Relaxed structures: Fm-3m Ca(100) on Pm-3m ScAl3(100)

10 cells of Ca(100) on 9 of ScAl3(100), with [021] along [010]; the film is strained by −1.5% and −1.5% in the plane and +1.8% along its normal. The learned potential PET-MAD placed the film on the substrate, for up to three pairs of terminations. DFT then relaxed up to 6 Å on each side of the interface, with the rest of the substrate held and the rest of the film rigid, and the same atoms of each slab alone.

The interface (Al81Ca50Sc27), relaxed in r2SCAN+rVV10:
158
Lattice="12.2383 0 0 0 12.2383 0 0 0 38.4" pbc="T T F"
Sc 0 0.003 7.088
Sc 4.079 0.003 7.088
Sc 8.159 0.003 7.088
Al 2.039 2.045 7.066
Al 6.119 2.045 7.066
Al 10.198 2.045 7.066
Sc 0 4.083 7.088
Sc 4.079 4.083 7.088
Sc 8.159 4.083 7.088
Al 2.039 6.124 7.066
Al 6.119 6.124 7.066
Al 10.198 6.124 7.066
Sc 0 8.162 7.088
Sc 4.079 8.162 7.088
Sc 8.159 8.162 7.088
Al 2.039 10.204 7.066
Al 6.119 10.204 7.066
Al 10.198 10.204 7.066
Al 2.042 0.006 9.095
Al 6.121 0.006 9.095
Al 10.2 0.006 9.095
Al 0 2.043 9.094
Al 4.08 2.043 9.094
Al 8.159 2.043 9.094
Al 2.042 4.086 9.095
Al 6.121 4.086 9.095
Al 10.2 4.086 9.095
Al 0 6.122 9.094
Al 4.08 6.122 9.094
Al 8.159 6.122 9.094
Al 2.042 8.165 9.095
Al 6.121 8.165 9.095
Al 10.2 8.165 9.095
Al 0 10.202 9.094
Al 4.08 10.202 9.094
Al 8.159 10.202 9.094
Sc 0 0.001 11.169
Sc 4.079 0.001 11.169
Sc 8.159 0.001 11.169
Al 2.041 2.042 11.162
Al 6.12 2.042 11.162
Al 10.2 2.042 11.162
Sc 0 4.08 11.169
Sc 4.079 4.08 11.169
Sc 8.159 4.08 11.169
Al 2.041 6.121 11.162
Al 6.12 6.121 11.162
Al 10.2 6.121 11.162
Sc 0 8.16 11.169
Sc 4.079 8.16 11.169
Sc 8.159 8.16 11.169
Al 2.041 10.201 11.162
Al 6.12 10.201 11.162
Al 10.2 10.201 11.162
Al 2.043 0.007 13.218
Al 6.116 0.004 13.234
Al 10.183 0.009 13.223
Al 0 2.041 13.205
Al 4.089 2.042 13.24
Al 8.149 2.04 13.24
Al 2.056 4.073 13.223
Al 6.122 4.079 13.234
Al 10.195 4.075 13.218
Al 0.005 6.112 13.191
Al 4.089 6.109 13.227
Al 8.151 6.119 13.221
Al 2.049 8.158 13.207
Al 6.119 8.16 13.228
Al 10.189 8.162 13.207
Al 4.087 10.201 13.221
Al 8.15 10.211 13.227
Al 12.233 10.208 13.191
Sc 12.226 0.013 15.197
Sc 0.012 4.069 15.196
Sc -0.001 8.16 15.168
Sc 4.044 0.005 15.268
Sc 8.158 0.019 15.292
Sc 4.08 4.063 15.292
Sc 8.194 4.077 15.268
Al 2.051 6.111 15.309
Al 6.133 6.119 15.326
Al 10.202 6.126 15.29
Sc 4.064 8.147 15.251
Sc 8.174 8.173 15.252
Al 2.035 10.194 15.29
Al 6.105 10.201 15.327
Al 10.187 10.209 15.311
Al 2.032 2.042 15.385
Al 6.119 2.041 15.382
Al 10.207 2.04 15.386
Al 12.222 6.125 17.134
Al 0.016 10.195 17.137
Al 0 2.041 17.329
Al 6.214 4.09 17.309
Al 8.209 6.191 17.319
Al 6.117 8.16 17.348
Al 4.028 10.13 17.32
Al 6.025 12.23 17.308
Al 10.341 4.087 17.432
Al 4.084 6.106 17.351
Al 1.926 8.13 17.45
Al 8.156 10.214 17.352
Al 1.899 12.235 17.43
Al 4 1.995 17.512
Al 8.239 2.088 17.512
Al 2.014 4.148 17.454
Al 10.311 8.188 17.454
Al 10.224 12.173 17.454
Ca 4.621 4.105 19.872
Ca 8.386 4.498 19.856
Ca 4.083 7.992 19.859
Ca 8.141 8.328 19.86
Ca 3.856 11.829 19.852
Ca 7.617 12.214 19.869
Ca 10.549 1.736 20.069
Ca 1.682 2.35 20.07
Ca 0.486 6.111 20.06
Ca 11.716 10.211 20.061
Ca 4.298 1.538 23.038
Ca 7.914 2.543 23.033
Ca 2.889 5.13 23.042
Ca 6.587 6.26 22.952
Ca 10.38 7.502 22.974
Ca 1.834 8.821 22.972
Ca 5.631 10.061 22.952
Ca 9.324 11.192 23.046
Ca 0.672 0.234 23.062
Ca 11.539 3.851 23.062
Ca 6.718 0.206 25.861
Ca 10.389 1.43 25.861
Ca 1.823 2.654 25.861
Ca 5.494 3.878 25.861
Ca 9.166 5.101 25.861
Ca 0.599 6.325 25.861
Ca 4.27 7.549 25.861
Ca 7.942 8.773 25.861
Ca 11.613 9.997 25.861
Ca 3.046 11.221 25.861
Ca 0.598 0.203 28.682
Ca 4.27 1.427 28.682
Ca 7.941 2.651 28.682
Ca 11.613 3.874 28.682
Ca 3.046 5.098 28.682
Ca 6.717 6.322 28.682
Ca 10.389 7.546 28.682
Ca 1.822 8.77 28.682
Ca 5.494 9.994 28.682
Ca 9.165 11.217 28.682
Ca 6.718 0.2 31.441
Ca 10.389 1.424 31.441
Ca 1.822 2.647 31.441
Ca 5.494 3.871 31.441
Ca 9.165 5.095 31.441
Ca 0.599 6.319 31.441
Ca 4.27 7.543 31.441
Ca 7.941 8.767 31.441
Ca 11.613 9.99 31.441
Ca 3.046 11.214 31.441

The strained slab of Fm-3m Ca(100) alone (Ca50), relaxed in r2SCAN+rVV10:
50
Lattice="12.2383 0 0 0 12.2383 0 0 0 25.6" pbc="T T F"
Ca 6.711 0.202 7.236
Ca 10.382 1.426 7.236
Ca 1.815 2.65 7.236
Ca 5.487 3.873 7.236
Ca 9.158 5.097 7.236
Ca 0.592 6.321 7.236
Ca 4.263 7.545 7.236
Ca 7.935 8.769 7.236
Ca 11.606 9.993 7.236
Ca 3.039 11.217 7.236
Ca 0.591 0.207 9.974
Ca 4.262 1.431 9.974
Ca 7.934 2.655 9.974
Ca 11.605 3.879 9.974
Ca 3.039 5.103 9.974
Ca 6.71 6.326 9.974
Ca 10.382 7.55 9.974
Ca 1.815 8.774 9.974
Ca 5.486 9.998 9.974
Ca 9.158 11.222 9.974
Ca 6.711 0.21 12.785
Ca 10.383 1.434 12.785
Ca 1.816 2.658 12.785
Ca 5.488 3.882 12.785
Ca 9.159 5.106 12.785
Ca 0.592 6.33 12.785
Ca 4.264 7.553 12.785
Ca 7.935 8.777 12.785
Ca 11.607 10.001 12.785
Ca 3.04 11.225 12.785
Ca 0.592 0.207 15.605
Ca 4.263 1.431 15.605
Ca 7.935 2.655 15.605
Ca 11.606 3.879 15.605
Ca 3.039 5.103 15.605
Ca 6.711 6.326 15.605
Ca 10.382 7.55 15.605
Ca 1.815 8.774 15.605
Ca 5.487 9.998 15.605
Ca 9.159 11.222 15.605
Ca 6.711 0.204 18.364
Ca 10.383 1.428 18.364
Ca 1.816 2.652 18.364
Ca 5.487 3.876 18.364
Ca 9.159 5.099 18.364
Ca 0.592 6.323 18.364
Ca 4.263 7.547 18.364
Ca 7.935 8.771 18.364
Ca 11.607 9.995 18.364
Ca 3.04 11.219 18.364

The interface (Al81Ca50Sc27), relaxed in r2SCAN+rVV10:
158
Lattice="12.2383 0 0 0 12.2383 0 0 0 38.4" pbc="T T F"
Al 2.038 0.002 6.971
Al 6.117 0.002 6.971
Al 10.197 0.002 6.971
Al 0.001 2.037 6.972
Al 4.08 2.037 6.972
Al 8.159 2.037 6.972
Al 2.038 4.082 6.971
Al 6.117 4.082 6.971
Al 10.197 4.082 6.971
Al 0.001 6.117 6.972
Al 4.08 6.117 6.972
Al 8.159 6.117 6.972
Al 2.038 8.161 6.971
Al 6.117 8.161 6.971
Al 10.197 8.161 6.971
Al 0.001 10.196 6.972
Al 4.08 10.196 6.972
Al 8.159 10.196 6.972
Al 2.039 2.041 9.013
Al 6.118 2.041 9.013
Al 10.198 2.041 9.013
Al 2.039 6.12 9.013
Al 6.118 6.12 9.013
Al 10.198 6.12 9.013
Al 2.039 10.2 9.013
Al 6.118 10.2 9.013
Al 10.198 10.2 9.013
Sc 4.077 -0.001 9.071
Sc 8.157 -0.001 9.071
Sc 12.236 -0.001 9.071
Sc 4.077 4.078 9.071
Sc 8.157 4.078 9.071
Sc 12.236 4.078 9.071
Sc 4.077 8.158 9.071
Sc 8.157 8.158 9.071
Sc 12.236 8.158 9.071
Al 2.04 0.001 11.101
Al 6.12 0.001 11.101
Al 10.199 0.001 11.101
Al 4.077 2.039 11.101
Al 8.157 2.039 11.101
Al 12.236 2.039 11.101
Al 2.04 4.08 11.101
Al 6.12 4.08 11.101
Al 10.199 4.08 11.101
Al 4.077 6.118 11.101
Al 8.157 6.118 11.101
Al 12.236 6.118 11.101
Al 2.04 8.159 11.101
Al 6.12 8.159 11.101
Al 10.199 8.159 11.101
Al 4.077 10.198 11.101
Al 8.157 10.198 11.101
Al 12.236 10.198 11.101
Sc 4.079 0 13.101
Sc 8.165 0.002 13.132
Al 2.032 2.043 13.138
Al 6.122 2.046 13.138
Sc 4.076 4.085 13.132
Sc 4.082 8.152 13.132
Al 2.036 10.191 13.138
Al 6.125 10.195 13.137
Sc 12.231 12.235 13.132
Al 10.196 2.044 13.151
Sc 8.163 4.087 13.165
Sc 12.229 4.084 13.165
Al 2.034 6.117 13.151
Al 6.123 6.12 13.151
Al 10.198 6.119 13.165
Sc 8.166 8.154 13.164
Sc 12.233 8.15 13.164
Al 10.199 10.194 13.151
Al 6.101 0.005 15.167
Al 10.198 -0.001 15.236
Al 4.073 2.022 15.168
Al 8.171 2.031 15.208
Al 12.209 2.018 15.205
Al 2.047 4.092 15.208
Al 6.097 4.107 15.204
Al 4.078 6.119 15.236
Al 2.061 8.13 15.205
Al 6.111 8.145 15.207
Al 4.084 10.215 15.167
Al 8.186 10.219 15.204
Al 12.224 10.206 15.208
Al 2.056 12.233 15.168
Al 10.189 4.096 15.278
Al 8.176 6.128 15.278
Al 12.221 6.109 15.278
Al 10.207 8.141 15.278
Al 2.061 2.004 17.037
Al 6.084 2.017 17.035
Al 2.074 10.22 17.036
Al 6.097 10.232 17.034
Al 10.182 1.993 17.232
Al 2.084 6.103 17.233
Al 6.072 6.134 17.231
Al 10.212 10.243 17.231
Sc 4.079 -0.001 17.323
Sc 8.1 0.013 17.28
Sc 0.025 3.999 17.278
Sc 4.065 4.021 17.279
Sc 8.078 4.052 17.279
Sc 0.079 8.185 17.279
Sc 4.093 8.216 17.28
Sc 8.132 8.237 17.279
Sc 0.056 12.223 17.28
Al 10.198 6.118 17.528
Ca 1.677 1.769 20.063
Ca 5.846 2.39 20.061
Ca 9.794 3.537 20.076
Ca 0.53 5.717 20.074
Ca 4.073 6.118 20.068
Ca 7.615 6.514 20.075
Ca 10.591 8.691 20.075
Ca 2.295 9.84 20.062
Ca 6.464 10.458 20.061
Ca 10.194 12.233 20.069
Ca 4.071 12.233 22.913
Ca 7.882 1.135 23.013
Ca 2.932 3.807 23.013
Ca 5.21 8.423 23.014
Ca 0.26 11.094 23.014
Ca 11.548 2.509 23.115
Ca 6.584 4.758 23.113
Ca 10.19 6.115 23.097
Ca 1.558 7.471 23.114
Ca 8.832 9.721 23.112
Ca 1.623 1.219 25.901
Ca 5.295 2.443 25.901
Ca 8.966 3.667 25.901
Ca 0.399 4.891 25.901
Ca 4.071 6.115 25.901
Ca 7.742 7.338 25.901
Ca 11.414 8.562 25.901
Ca 2.847 9.786 25.901
Ca 6.518 11.01 25.901
Ca 10.19 12.234 25.901
Ca 7.741 1.216 28.721
Ca 11.413 2.44 28.721
Ca 2.846 3.664 28.721
Ca 6.518 4.888 28.721
Ca 10.189 6.111 28.721
Ca 1.622 7.335 28.721
Ca 5.294 8.559 28.721
Ca 8.965 9.783 28.721
Ca 0.398 11.007 28.721
Ca 4.07 12.231 28.721
Ca 1.623 1.213 31.48
Ca 5.294 2.437 31.48
Ca 8.966 3.661 31.48
Ca 0.399 4.885 31.48
Ca 4.07 6.108 31.48
Ca 7.742 7.332 31.48
Ca 11.413 8.556 31.48
Ca 2.846 9.78 31.48
Ca 6.518 11.004 31.48
Ca 10.189 12.227 31.48
